Relaxed structures from a DFT study of Si substituting for Co at the asymmetric 61.9° grain boundary (1 -5 5)/(-7 -1 1) (Σ17) in fluorite CoSi2

They can include metastable forms and reference structures, such as a clean host or a free molecule. Learned potentials proposed many of the starting structures, and made any amorphous part.

A form of the boundary (Co62Si172), relaxed in r2SCAN:
234
Lattice="7.5173 0 0.0033 1.8793 13.4211 0.0049 -3.7742 8.1358 31.6617" pbc="T T T"
Si 3.758 1.301 0.169
Si 7.525 1.303 0.175
Co 1.881 2.648 0.332
Co 5.639 2.63 0.33
Si 3.763 3.968 0.524
Si 7.511 3.96 0.539
Si 3.754 6.582 0.89
Si 7.523 6.58 0.902
Co 1.879 7.903 1.138
Co 5.639 7.892 1.173
Si 3.752 9.228 1.347
Si 7.525 9.226 1.358
Si 3.768 11.818 1.72
Si 7.515 11.81 1.72
Co 1.879 13.129 1.891
Co 5.644 13.151 1.89
Si 1.878 1.062 1.996
Si 5.643 1.059 2.001
Si 1.885 3.73 2.321
Si 5.641 3.699 2.324
Co 3.78 5.038 2.625
Co 7.503 5.028 2.627
Si 1.879 6.333 2.814
Si 5.644 6.362 2.856
Si 1.881 8.97 3.168
Si 5.645 8.966 3.151
Co 3.789 10.229 3.466
Co 7.491 10.224 3.493
Si 1.869 11.561 3.58
Si 5.652 11.605 3.581
Si 1.882 14.221 3.844
Si 5.641 14.225 3.849
Co 5.641 2.144 4.104
Co 1.883 2.183 4.075
Si -0.002 3.381 4.096
Si 3.768 3.381 4.094
Si 3.751 6.186 4.569
Si 7.512 6.193 4.56
Co 1.873 7.459 4.855
Si 3.846 8.586 5.055
Si 7.453 8.619 5.109
Si 3.761 11.325 5.405
Si 7.52 11.344 5.493
Si 3.761 13.932 5.497
Si 7.52 13.877 5.549
Co 1.909 12.695 5.702
Co 5.612 12.7 5.718
Si 1.872 3.522 5.95
Si 5.634 3.458 5.972
Si -0.047 4.914 6.511
Si 3.79 4.903 6.518
Si 5.745 7.983 6.84
Si 1.766 7.977 7.012
Si 3.763 9.489 7.339
Si 7.508 9.892 7.4
Si 1.88 14.106 7.453
Si 5.636 14.114 7.461
Si 2.515 11.587 7.627
Si 5.004 11.581 7.634
Si 1.876 2.081 7.775
Si 5.637 2.052 7.808
Co 1.88 9.625 8.604
Co 5.628 9.596 8.599
Si 3.763 5.146 9.017
Si 0.001 5.152 9.021
Si 1.88 3.734 9.379
Si 5.642 3.729 9.39
Si 1.857 7.367 9.409
Si 5.645 7.398 9.399
Si 1.863 13.301 9.622
Si 5.617 13.299 9.623
Si -0.007 9.134 9.958
Si 3.75 9.115 9.979
Si 1.874 10.891 10.474
Si 5.627 10.886 10.468
Co 3.758 6.849 10.597
Co -0.017 6.853 10.612
Si 3.743 12.761 10.985
Si 7.5 12.752 10.956
Si 1.877 14.821 11.396
Si 5.633 14.82 11.398
Si 1.87 3.032 11.587
Si 5.63 3.031 11.595
Co -0.01 10.642 11.718
Co 3.752 10.648 11.729
Si -0.007 5.004 11.977
Si 3.757 5.006 11.976
Si 1.874 6.737 12.092
Si 5.63 6.739 12.101
Si -0.007 8.491 12.522
Si 3.758 8.494 12.53
Co 3.756 14.379 12.578
Co 7.514 14.368 12.565
Co 1.876 4.636 13.143
Si 1.868 10.397 13.068
Si 5.63 10.397 13.073
Co 5.632 4.633 13.151
Si -0.001 12.227 13.482
Si 3.759 12.233 13.494
Co 1.875 8.241 13.829
Co 5.633 8.242 13.84
Si 1.874 14.069 13.877
Si 5.635 14.07 13.881
Si 3.758 15.964 14.249
Si 7.516 15.958 14.247
Si -0.005 4.337 14.509
Si 3.753 4.337 14.513
Co 1.878 11.979 14.759
Co 5.637 11.981 14.765
Si 1.88 6.179 14.855
Si 5.639 6.179 14.86
Si -0.005 8.007 15.187
Si 3.753 8.008 15.192
Co 1.877 15.674 15.505
Co 5.636 15.674 15.509
Si 1.88 9.822 15.574
Si 5.639 9.824 15.58
Si -0.002 11.742 16.083
Si 3.757 11.744 16.088
Co 0.001 5.893 16.153
Co 3.759 5.893 16.158
Si 1.883 13.558 16.47
Si 5.641 13.56 16.476
Si -0.003 15.388 16.802
Si 3.756 15.388 16.808
Co -0.001 9.585 16.897
Co 3.759 9.587 16.903
Si 1.884 17.229 17.149
Si 5.641 17.23 17.153
Si -1.88 5.608 17.415
Si 1.878 5.603 17.414
Si 0.002 7.496 17.782
Si 3.763 7.498 17.785
Co 0.004 13.324 17.822
Co 3.762 13.325 17.834
Si 1.878 9.333 18.169
Si 5.638 9.34 18.18
Co 0.005 16.933 18.512
Co 3.761 16.93 18.519
Si 0.006 11.169 18.589
Si 3.769 11.17 18.595
Co -1.877 7.198 19.098
Co 1.881 7.188 19.085
Si 1.879 13.073 19.133
Si 5.643 13.076 19.14
Si 0.006 14.828 19.561
Si 3.763 14.829 19.57
Si 1.879 16.56 19.686
Si 5.644 16.563 19.686
Co 1.885 10.919 19.933
Co 5.646 10.924 19.945
Si 0.006 18.535 20.067
Si 3.766 18.534 20.075
Si 0.004 6.747 20.265
Si 3.759 6.746 20.266
Si -1.864 8.815 20.706
Si 1.893 8.806 20.678
Co 1.878 14.718 21.065
Co 5.653 14.714 21.05
Si 0.009 10.68 21.195
Si 3.763 10.675 21.188
Si 5.643 12.433 21.704
Si 1.887 12.451 21.684
Si 0.02 8.267 22.04
Si 3.773 8.266 22.04
Si -0.009 14.168 22.263
Si 3.78 14.2 22.253
Si -0.005 17.837 22.273
Si 3.756 17.833 22.284
Si 1.873 16.42 22.646
Si 5.635 16.415 22.642
Co 3.756 11.941 23.059
Co 0.008 11.97 23.063
Si -0.001 19.514 23.854
Si 3.761 19.486 23.887
Si 0.632 9.985 24.028
Si 3.121 9.98 24.036
Si 0.001 7.452 24.202
Si 3.757 7.46 24.209
Si -1.871 11.674 24.263
Si 1.873 12.078 24.323
Si 3.871 13.589 24.65
Si -0.108 13.583 24.823
Si 1.847 16.664 25.144
Si 5.684 16.653 25.151
Si 3.765 18.044 25.713
Si 0.003 18.109 25.69
Co 0.024 8.866 25.945
Co 3.728 8.872 25.961
Si -1.884 7.69 26.114
Si 1.875 7.635 26.166
Si -1.883 10.223 26.169
Si 1.875 10.242 26.257
Si -1.816 12.948 26.554
Si 1.79 12.98 26.607
Co 3.764 14.107 26.807
Si -1.875 15.374 27.103
Si 1.886 15.381 27.093
Si 1.869 18.185 27.569
Si 5.638 18.185 27.567
Co -0.004 19.423 27.558
Co 3.754 19.383 27.588
Si -0.004 7.341 27.814
Si 3.755 7.345 27.819
Si -0.016 9.961 28.082
Si 3.767 10.005 28.082
Co -1.855 11.342 28.169
Co 1.847 11.338 28.197
Si -0.008 12.601 28.511
Si 3.756 12.596 28.495
Si -0.007 15.205 28.807
Si 3.757 15.234 28.848
Co -1.867 16.539 29.036
Co 1.856 16.529 29.037
Si 3.752 17.837 29.342
Si -0.004 17.868 29.339
Si -0.006 20.507 29.661
Si 3.758 20.504 29.666
Co -0.008 8.415 29.773
Co 3.758 8.438 29.771
Si 1.869 9.748 29.942
Si -1.879 9.756 29.943
Si -1.889 12.341 30.304
Si 1.885 12.339 30.316
Co -0.002 13.675 30.49
Co 3.758 13.664 30.525
Si -1.887 14.987 30.76
Si 1.883 14.985 30.773
Si -1.875 17.606 31.124
Si 1.873 17.598 31.138
Co -0.003 18.937 31.333
Co 3.756 18.919 31.33
Si -1.889 20.263 31.487
Si 1.878 20.265 31.494

A form of the boundary (Co62Si172), relaxed in r2SCAN:
234
Lattice="7.5173 0 -0.0025 1.8793 13.4211 -0.0084 -4.2927 8.2814 31.6223" pbc="T T T"
Si 3.756 1.306 0.174
Si 7.521 1.308 0.174
Co 5.64 2.628 0.346
Co 1.873 2.645 0.352
Si 3.758 3.959 0.548
Si 7.508 3.967 0.565
Si 3.757 6.583 0.902
Si 7.525 6.575 0.906
Co 1.879 7.905 1.142
Co 5.641 7.9 1.146
Si 3.748 9.229 1.323
Si 7.529 9.228 1.333
Si 3.76 11.82 1.706
Si 7.513 11.811 1.702
Co 1.871 13.138 1.879
Co 5.642 13.148 1.877
Si 1.874 1.054 2.002
Si 5.633 1.063 2.015
Si 1.869 3.722 2.345
Si 5.631 3.687 2.348
Co 3.775 5.03 2.624
Co 7.496 5.04 2.662
Si 1.893 6.337 2.802
Si 5.654 6.365 2.815
Si 5.65 8.977 3.106
Si 1.88 8.939 3.191
Co 3.789 10.23 3.443
Co 7.497 10.232 3.464
Si 1.864 11.568 3.566
Si 5.645 11.608 3.586
Si 1.861 14.236 3.837
Si 5.629 14.232 3.838
Co 1.893 2.138 4.063
Co 5.633 2.127 4.114
Si -0.011 3.416 4.226
Si 3.743 3.434 4.213
Si 7.55 6.106 4.628
Si 3.83 6.158 4.55
Co 1.894 7.369 4.939
Si 3.834 8.61 5.002
Si 7.489 8.614 5.022
Si 3.696 11.31 5.398
Si 7.469 11.318 5.49
Si 7.456 13.85 5.548
Si 3.719 13.892 5.485
Co 1.846 12.677 5.695
Co 5.553 12.656 5.746
Si 1.738 3.562 5.862
Si 5.534 3.6 5.877
Si 2.677 5.649 6.542
Si 5.649 8.037 6.639
Si 6.378 5.724 6.653
Si 1.566 7.897 7.088
Si 3.561 9.415 7.328
Si 7.339 9.825 7.374
Si 1.668 14.196 7.392
Si 5.431 14.214 7.405
Si 2.398 11.558 7.616
Si 1.623 2.209 7.708
Si 5.39 2.217 7.699
Si 4.883 11.507 7.666
Co 5.447 9.419 8.542
Co 1.692 9.597 8.607
Si -0.43 5.288 9.011
Si 3.357 5.296 8.973
Si 5.24 3.828 9.344
Si 1.484 3.858 9.325
Si 1.574 7.403 9.521
Si 5.35 13.33 9.532
Si 1.608 13.354 9.539
Si 5.368 7.423 9.615
Si 3.516 9.145 9.98
Si -0.222 9.161 9.968
Si 5.388 10.899 10.363
Si 1.627 10.953 10.42
Co -0.283 6.912 10.709
Co 3.466 6.902 10.67
Si 3.481 12.847 10.922
Si 7.244 12.827 10.884
Si 1.595 14.863 11.341
Si 5.347 14.853 11.338
Si 1.596 3.111 11.535
Si 5.355 3.102 11.548
Co -0.264 10.714 11.663
Co 3.517 10.723 11.659
Si -0.277 5.026 11.991
Si 3.481 5.025 11.979
Si 1.602 6.783 12.158
Si 5.352 6.785 12.161
Si -0.273 8.574 12.544
Si 3.486 8.579 12.542
Co 7.229 14.434 12.507
Co 3.467 14.453 12.523
Si 1.618 10.46 13.026
Si 5.376 10.466 13.032
Co 1.603 4.67 13.156
Co 5.358 4.67 13.153
Si -0.272 12.287 13.428
Si 3.492 12.294 13.432
Co 1.608 8.326 13.845
Co 5.362 8.326 13.844
Si 1.592 14.131 13.831
Si 5.353 14.133 13.828
Si 3.482 16.007 14.218
Si 7.24 16 14.211
Si -0.279 4.389 14.512
Si 3.481 4.39 14.51
Co 1.609 12.035 14.706
Co 5.368 12.041 14.712
Si 1.611 6.247 14.847
Si 5.371 6.246 14.845
Si -0.275 8.078 15.191
Si 3.484 8.082 15.196
Co 1.6 15.719 15.481
Co 5.363 15.72 15.478
Si 1.608 9.897 15.582
Si 5.365 9.898 15.581
Si -0.272 11.786 16.039
Si 3.486 11.788 16.038
Co -0.269 5.964 16.142
Co 3.493 5.965 16.139
Si 1.61 13.603 16.424
Si 5.369 13.607 16.429
Si -0.277 15.438 16.775
Si 3.482 15.437 16.773
Co -0.275 9.643 16.908
Co 3.484 9.65 16.914
Si 1.613 17.295 17.11
Si 5.372 17.295 17.107
Si -2.147 5.685 17.409
Si 1.611 5.677 17.402
Si -0.26 7.551 17.792
Si 3.502 7.553 17.789
Co -0.268 13.358 17.775
Co 3.485 13.359 17.775
Si 1.602 9.39 18.188
Si 5.366 9.397 18.192
Co -0.265 17.014 18.467
Co 3.49 17.014 18.464
Si -0.283 11.219 18.587
Si 3.476 11.224 18.593
Co -2.136 7.25 19.113
Co 1.626 7.231 19.097
Si 1.608 13.106 19.078
Si 5.366 13.11 19.075
Si -0.258 14.9 19.459
Si 3.492 14.901 19.462
Si 1.612 16.66 19.641
Si 5.37 16.658 19.628
Co 1.577 10.961 19.961
Co 5.357 10.971 19.956
Si -0.261 18.583 20.072
Si 3.497 18.573 20.085
Si -0.254 6.831 20.282
Si 3.499 6.821 20.279
Si 1.612 8.837 20.697
Si -2.15 8.857 20.735
Co 1.628 14.783 20.95
Co 5.376 14.772 20.911
Si 3.467 10.731 21.2
Si -0.295 10.786 21.257
Si 1.577 12.539 21.64
Si 5.315 12.523 21.652
Si -0.275 14.261 22.004
Si 3.485 8.33 22.08
Si -0.257 8.354 22.088
Si 3.52 14.281 22.099
Si 3.61 17.826 22.295
Si -0.147 17.856 22.275
Si 1.736 16.388 22.647
Si 5.523 16.396 22.609
Co 3.402 12.087 23.013
Co -0.353 12.265 23.078
Si -0.297 19.468 23.921
Si 3.47 19.475 23.912
Si 2.695 10.126 24.003
Si 0.211 10.177 23.953
Si -0.338 7.47 24.214
Si 3.426 7.488 24.227
Si -2.245 11.859 24.245
Si 1.532 12.269 24.291
Si 3.528 13.787 24.531
Si -0.556 13.647 24.981
Si -1.285 15.96 24.967
Si 2.416 16.035 25.078
Si -0.44 18.084 25.742
Si 3.356 18.122 25.758
Co -0.459 9.028 25.874
Co 3.248 9.007 25.925
Si -2.362 7.834 26.072
Si 1.375 7.792 26.135
Si -2.376 10.366 26.13
Si 1.397 10.374 26.222
Si -2.395 13.071 26.597
Si 1.259 13.074 26.617
Co 3.199 14.315 26.681
Si -2.456 15.578 26.991
Si 1.263 15.527 27.069
Si 1.35 18.25 27.407
Si 5.104 18.268 27.394
Co -0.539 19.557 27.506
Co 3.2 19.546 27.556
Si 3.232 7.448 27.783
Si -0.535 7.453 27.782
Si -0.552 10.077 28.034
Si 3.23 10.116 28.053
Co -2.403 11.452 28.155
Co 1.305 11.454 28.176
Si 3.213 12.745 28.429
Si -0.556 12.707 28.514
Si -0.561 15.319 28.805
Si 3.2 15.347 28.817
Co -2.402 16.644 28.958
Co 1.318 16.654 28.996
Si -0.538 17.997 29.272
Si 3.224 17.963 29.274
Si -0.54 20.621 29.605
Si 3.219 20.63 29.618
Co -0.548 8.536 29.743
Co 3.222 8.546 29.74
Si -2.419 9.873 29.918
Si 1.334 9.864 29.914
Si -2.436 12.456 30.286
Si 1.346 12.456 30.297
Co -0.548 13.784 30.474
Co 3.215 13.779 30.478
Si -2.432 15.109 30.714
Si 1.337 15.101 30.717
Si -2.414 17.717 31.055
Si 1.335 17.725 31.071
Co 3.221 19.039 31.268
Co -0.547 19.056 31.274
Si -2.428 20.377 31.446
Si 1.337 20.379 31.445

A form of the boundary (Co62Si172), relaxed in r2SCAN:
234
Lattice="7.5173 0 0.0018 1.8793 13.4211 0.0024 -3.7349 7.9218 31.6728" pbc="T T T"
Si 3.759 1.306 0.172
Si 7.525 1.306 0.176
Co 5.641 2.64 0.318
Co 1.88 2.656 0.331
Si 3.765 3.975 0.519
Si 7.512 3.969 0.541
Si 3.755 6.579 0.886
Si 7.523 6.579 0.905
Co 1.881 7.901 1.14
Co 5.638 7.888 1.185
Si 3.752 9.225 1.366
Si 7.525 9.221 1.363
Si 3.768 11.812 1.723
Si 7.516 11.809 1.715
Co 1.883 13.127 1.883
Co 5.642 13.147 1.879
Si 1.881 1.063 1.983
Si 5.643 1.062 1.982
Si 1.885 3.726 2.324
Si 5.643 3.707 2.316
Co 3.777 5.037 2.623
Co 7.508 5.035 2.641
Si 1.884 6.335 2.822
Si 5.644 6.362 2.885
Si 1.883 8.965 3.169
Si 5.642 8.959 3.166
Co 3.791 10.228 3.505
Co 7.492 10.226 3.501
Si 1.883 11.561 3.552
Si 5.644 11.602 3.553
Si 1.886 14.221 3.827
Si 5.643 14.224 3.83
Co 5.643 2.149 4.079
Co 1.887 2.159 4.079
Si 0.006 3.372 4.091
Si 3.765 3.378 4.086
Si 3.747 6.163 4.583
Si 7.543 6.165 4.591
Co 1.888 7.466 4.869
Si 3.839 8.605 5.12
Si 7.451 8.603 5.115
Si 3.762 11.321 5.469
Si 7.526 11.321 5.465
Si 3.767 13.91 5.513
Si 7.523 13.91 5.518
Co 1.885 12.684 5.689
Co 5.644 12.681 5.708
Si 5.645 3.416 5.976
Si 1.886 3.494 5.953
Si -0.037 4.861 6.527
Si 3.81 4.862 6.525
Si 5.644 7.927 6.788
Si 1.89 7.909 7.029
Si 3.763 9.685 7.401
Si 7.525 9.682 7.397
Si 1.881 11.38 7.422
Si 5.647 11.363 7.43
Si 1.9 14.063 7.471
Si 5.642 14.069 7.475
Si 1.891 2.034 7.767
Si 5.652 1.989 7.809
Co 5.643 9.517 8.621
Co 1.884 9.561 8.64
Si 0.012 5.069 9.027
Si 3.784 5.069 9.026
Si 1.897 3.662 9.391
Si 5.656 3.651 9.398
Si 1.889 7.274 9.423
Si 5.647 7.305 9.409
Si 1.874 13.168 9.6
Si 5.619 13.156 9.592
Si 0.007 9.026 9.995
Si 3.764 9.025 9.998
Si 1.889 10.793 10.537
Si 5.645 10.782 10.519
Co 0.002 6.769 10.61
Co 3.776 6.767 10.612
Si 3.753 12.631 10.96
Si 7.509 12.637 10.951
Si 1.89 14.712 11.37
Si 5.649 14.703 11.366
Si 1.885 2.929 11.587
Si 5.642 2.928 11.595
Co 0.005 10.54 11.744
Co 3.77 10.534 11.75
Si 0.01 4.905 11.981
Si 3.774 4.905 11.983
Si 1.89 6.634 12.105
Si 5.649 6.637 12.11
Co 3.77 14.259 12.544
Co 7.527 14.258 12.543
Si 0.011 8.387 12.552
Si 3.776 8.384 12.555
Co 1.892 4.53 13.149
Si 1.885 10.283 13.089
Si 5.646 10.284 13.093
Co 5.65 4.53 13.155
Si 0.014 12.128 13.494
Si 3.774 12.127 13.498
Co 1.892 8.128 13.848
Co 5.652 8.129 13.857
Si 1.888 13.961 13.864
Si 5.648 13.962 13.866
Si 7.533 15.848 14.236
Si 3.774 15.85 14.234
Si 0.012 4.234 14.521
Si 3.769 4.235 14.523
Co 1.894 11.873 14.762
Co 5.652 11.874 14.766
Si 1.897 6.065 14.874
Si 5.656 6.066 14.878
Si 0.014 7.892 15.208
Si 3.77 7.894 15.21
Co 1.894 15.563 15.494
Co 5.651 15.564 15.496
Si 1.898 9.715 15.588
Si 5.656 9.716 15.591
Si 0.013 11.632 16.082
Si 3.771 11.633 16.086
Co 0.018 5.783 16.178
Co 3.775 5.785 16.179
Si 1.899 13.454 16.463
Si 5.655 13.455 16.465
Si 0.013 15.282 16.795
Si 3.772 15.282 16.799
Co 0.018 9.473 16.907
Co 3.776 9.475 16.911
Si 1.9 17.112 17.151
Si 5.657 17.113 17.153
Si -1.864 5.499 17.437
Si 1.895 5.497 17.439
Si 0.021 7.386 17.807
Si 3.781 7.386 17.809
Co 0.017 13.218 17.816
Co 3.777 13.219 17.826
Si 1.895 9.22 18.175
Si 5.655 9.22 18.179
Co 0.019 16.818 18.518
Co 3.778 16.817 18.524
Si 0.024 11.064 18.58
Si 3.784 11.064 18.584
Co -1.858 7.09 19.13
Co 1.899 7.089 19.129
Si 1.894 12.964 19.118
Si 5.658 12.961 19.122
Si 0.02 14.71 19.563
Si 3.779 14.714 19.568
Si 1.896 16.442 19.69
Si 5.659 16.442 19.692
Co 1.9 10.813 19.923
Co 5.664 10.808 19.93
Si 0.027 18.419 20.078
Si 3.784 18.419 20.086
Si 0.02 6.644 20.307
Si 3.779 6.636 20.303
Si -1.84 8.71 20.722
Si 1.917 8.716 20.713
Si 3.78 10.555 21.136
Co 1.893 14.58 21.061
Co 5.668 14.579 21.063
Si 0.025 10.565 21.154
Si 1.905 12.323 21.675
Si 5.663 12.322 21.678
Si 0.051 8.192 22.082
Si 3.796 8.179 22.073
Si 3.78 14.074 22.25
Si 0.022 14.042 22.264
Si 0.013 17.697 22.275
Si 3.772 17.685 22.282
Si 1.885 16.279 22.647
Si 5.657 16.279 22.646
Co 3.785 11.787 23.033
Co 0.026 11.831 23.053
Si 3.778 19.314 23.906
Si 0.017 19.359 23.864
Si 0.027 7.278 24.198
Si 3.769 7.285 24.203
Si 0.023 9.984 24.243
Si 3.788 9.968 24.251
Si -1.856 11.666 24.276
Si 1.906 11.662 24.272
Si 3.779 13.439 24.644
Si 0.025 13.42 24.886
Si 1.859 16.485 25.148
Si 5.706 16.487 25.146
Si 0.024 17.932 25.697
Si 3.783 17.854 25.721
Co 0.025 8.666 25.965
Co 3.784 8.663 25.984
Si -1.853 7.437 26.155
Si 1.902 7.438 26.16
Si -1.857 10.027 26.208
Si 1.907 10.027 26.204
Si -1.781 12.745 26.558
Si 1.831 12.743 26.553
Co 3.781 13.882 26.804
Si -1.874 15.182 27.082
Si 1.922 15.185 27.09
Si 1.904 17.97 27.588
Si 5.663 17.975 27.582
Co 0.026 19.198 27.594
Co 3.782 19.189 27.594
Si 0.026 7.124 27.843
Si 3.783 7.127 27.846
Si 0.025 9.745 28.12
Si 3.786 9.787 28.121
Co -1.823 11.121 28.172
Co 1.878 11.119 28.168
Si 0.028 12.389 28.507
Si 3.786 12.383 28.504
Si 0.025 14.986 28.788
Si 3.785 15.012 28.852
Co -1.839 16.312 29.032
Co 1.893 16.311 29.05
Si 3.784 17.622 29.349
Si 0.026 17.641 29.357
Si 0.026 20.286 29.691
Si 3.789 20.285 29.69
Co 0.028 8.2 29.794
Co 3.786 8.22 29.79
Si 1.902 9.535 29.95
Si -1.847 9.539 29.958
Si -1.856 12.126 30.31
Si 1.917 12.122 30.307
Co 3.788 13.446 30.533
Co 0.031 13.459 30.488
Si -1.854 14.769 30.768
Si 1.914 14.768 30.787
Si -1.843 17.379 31.132
Si 1.905 17.372 31.155
Co 3.789 18.691 31.343
Co 0.028 18.707 31.355
Si -1.856 20.041 31.497
Si 1.91 20.042 31.501

A form of the boundary (Co62Si172), relaxed in r2SCAN:
234
Lattice="7.5173 0 -0.0028 1.8793 13.4211 0.0051 -3.7472 7.8685 31.7159" pbc="T T T"
Si 3.758 1.284 0.172
Si 7.52 1.285 0.166
Co 1.879 2.621 0.372
Co 5.639 2.615 0.377
Si 3.761 3.942 0.581
Si 7.516 3.946 0.569
Si 3.763 6.58 0.895
Si 7.512 6.581 0.884
Co 1.879 7.908 1.137
Co 5.639 7.913 1.118
Si 3.748 9.243 1.275
Si 7.528 9.242 1.29
Si 3.756 11.83 1.688
Si 7.519 11.832 1.699
Co 1.883 13.162 1.928
Co 5.632 13.163 1.92
Si 1.88 1.087 2.078
Si 5.636 1.066 2.062
Si 1.882 3.697 2.378
Si 5.638 3.667 2.387
Co 7.507 5.027 2.636
Co 3.772 5.033 2.654
Si 5.644 6.337 2.746
Si 1.881 6.34 2.764
Si 5.638 9.038 3.024
Si 1.875 9.015 3.075
Co 3.747 10.213 3.421
Co 7.522 10.206 3.46
Si 1.857 11.58 3.592
Si 5.654 11.593 3.572
Si 1.889 14.234 3.916
Si 5.624 14.231 3.912
Co 5.634 2.09 4.179
Co 1.881 2.223 4.218
Si -0.044 3.433 4.246
Si 3.806 3.435 4.251
Si 7.622 6.325 4.436
Si 3.669 6.325 4.451
Si 4.118 8.561 4.912
Si 7.126 8.551 4.941
Si 3.755 11.287 5.365
Si 7.51 11.237 5.535
Si 7.512 13.763 5.598
Si 3.754 13.855 5.574
Co 5.602 12.583 5.75
Co 1.901 12.575 5.756
Si 1.891 3.746 6.038
Si 5.66 3.783 5.965
Si 0.242 5.509 6.614
Si 3.602 5.472 6.623
Si 5.766 7.7 6.914
Si 3.697 9.104 7.258
Si 7.504 9.544 7.317
Si 1.901 7.173 7.355
Si 1.885 14.117 7.434
Si 5.642 14.118 7.429
Si 5.647 2.142 7.592
Si 2.505 11.271 7.581
Si 4.97 11.288 7.592
Si 1.887 2.148 7.692
Co 5.695 5.578 7.658
Co 1.849 9.277 8.554
Co 5.597 9.279 8.551
Si 3.833 5.146 9.24
Si -0.031 5.138 9.266
Si 5.656 3.592 9.393
Si 1.899 3.7 9.392
Si 5.641 7.113 9.538
Si 1.845 13.19 9.547
Si 5.594 13.173 9.532
Si 1.866 7.179 9.691
Si -0.037 8.932 9.967
Si 3.757 8.92 9.992
Si 1.875 10.701 10.358
Si 5.628 10.714 10.361
Co -0.019 6.767 10.864
Co 3.768 6.758 10.855
Si 7.487 12.645 10.894
Si 3.729 12.662 10.925
Si 1.876 14.67 11.382
Si 5.632 14.655 11.379
Si 1.872 2.924 11.592
Si 5.622 2.896 11.627
Co -0.008 10.526 11.644
Co 3.751 10.542 11.65
Si -0.007 4.839 12.052
Si 3.759 4.845 12.057
Si 1.874 6.609 12.269
Si 5.634 6.614 12.256
Si -0.008 8.41 12.604
Si 3.762 8.414 12.604
Co 7.513 14.219 12.556
Co 3.755 14.253 12.557
Si 1.869 10.267 13.028
Si 5.63 10.264 13.029
Co 1.877 4.475 13.216
Co 5.635 4.461 13.212
Si 0.001 12.078 13.449
Si 3.758 12.096 13.452
Co 1.877 8.171 13.928
Co 5.636 8.167 13.931
Si 1.875 13.934 13.869
Si 5.63 13.935 13.869
Si 3.759 15.804 14.268
Si 7.517 15.79 14.267
Si -0.004 4.197 14.572
Si 3.755 4.197 14.572
Co 1.879 11.832 14.729
Co 5.637 11.832 14.726
Si 1.881 6.071 14.895
Si 5.639 6.066 14.888
Si -0.002 7.91 15.263
Si 3.755 7.909 15.26
Co 1.878 15.515 15.53
Co 5.638 15.516 15.528
Si 1.881 9.726 15.654
Si 5.639 9.726 15.653
Si -0.002 11.577 16.066
Si 3.756 11.577 16.065
Co 0 5.787 16.191
Co 3.76 5.788 16.189
Si 1.882 13.394 16.459
Si 5.64 13.393 16.456
Si -0.001 15.237 16.831
Si 3.757 15.233 16.824
Co 0.001 9.471 16.993
Co 3.759 9.471 16.99
Si 1.883 17.106 17.147
Si 5.642 17.106 17.147
Si -1.88 5.513 17.452
Si 1.879 5.499 17.451
Si 0.008 7.368 17.85
Si 3.762 7.369 17.85
Co 0.002 13.136 17.788
Co 3.76 13.132 17.791
Si 1.88 9.207 18.267
Si 5.637 9.225 18.27
Co 0.003 16.843 18.507
Co 3.761 16.829 18.503
Si 0.007 11.039 18.69
Si 3.768 11.036 18.691
Si 1.875 12.889 19.115
Si 5.645 12.893 19.115
Co -1.875 7.084 19.163
Co 1.882 7.05 19.162
Si 3.764 14.695 19.45
Si 0.004 14.69 19.463
Si 1.879 16.459 19.662
Si 5.644 16.464 19.667
Si -1.864 4.986 20.087
Co 1.887 10.761 20.069
Co 5.646 10.778 20.075
Si 3.766 18.379 20.127
Si 0.005 6.649 20.34
Si 3.761 6.633 20.337
Si 1.909 8.641 20.794
Si -1.849 8.659 20.825
Co 1.869 14.545 20.864
Co 5.657 14.537 20.855
Si 0.01 10.589 21.358
Si 3.762 10.602 21.361
Si 1.881 12.384 21.727
Si 5.675 12.372 21.752
Si 3.771 14.124 22.028
Si 0.044 8.13 22.187
Si 3.793 8.114 22.172
Si -0.003 14.19 22.181
Si 3.739 17.604 22.327
Si -0.019 17.711 22.326
Si 1.805 16.157 22.479
Si 5.669 16.166 22.453
Co 0.041 12.025 23.168
Co 3.789 12.026 23.165
Si 3.751 19.156 24.027
Si 0.668 10.016 24.127
Si 3.133 10.032 24.138
Co -0.057 15.725 24.061
Si -0.009 19.161 24.127
Si -0.005 7.185 24.29
Si 3.753 7.186 24.285
Si -1.866 11.759 24.402
Si 3.737 14.13 24.364
Si 1.94 12.2 24.461
Si -0.128 13.603 24.805
Si 2.035 15.832 25.096
Si 5.396 15.794 25.105
Si 3.747 17.558 25.681
Si -0.022 17.52 25.754
Co 0.035 8.72 25.969
Co 3.737 8.729 25.963
Si 1.884 7.448 26.145
Si -1.874 7.54 26.121
Si -1.872 10.066 26.184
Si 1.883 10.016 26.354
Si 1.519 12.742 26.807
Si -1.489 12.752 26.778
Si -1.984 14.979 27.283
Si 1.969 14.979 27.268
Si 1.832 17.869 27.468
Si 5.681 17.87 27.473
Co 3.757 19.081 27.501
Co 0.004 19.214 27.54
Si 0.014 7.073 27.807
Si 3.749 7.07 27.803
Si -0.016 9.71 28.147
Si 3.781 9.723 28.127
Co -1.884 11.097 28.259
Co 1.891 11.09 28.298
Si 3.763 12.288 28.644
Si 0 12.265 28.695
Si -0.006 14.967 28.973
Si 3.757 14.963 28.955
Co -1.87 16.276 29.083
Co 1.865 16.27 29.065
Si -0.001 17.636 29.332
Si 3.756 17.607 29.341
Si 3.758 20.217 29.641
Si 0.002 20.238 29.657
Co 0.005 8.141 29.799
Co 3.754 8.141 29.791
Si -1.881 9.471 30.02
Si 1.881 9.473 30.031
Si -1.89 12.061 30.429
Si 1.89 12.06 30.444
Co -0.001 13.391 30.601
Co 3.759 13.395 30.582
Si -1.875 14.722 30.835
Si 1.874 14.723 30.824
Si -1.878 17.358 31.15
Si 1.876 17.361 31.138
Co -0.001 18.688 31.342
Co 3.758 18.682 31.347
Si 1.879 20.019 31.547
Si -1.882 20.018 31.552
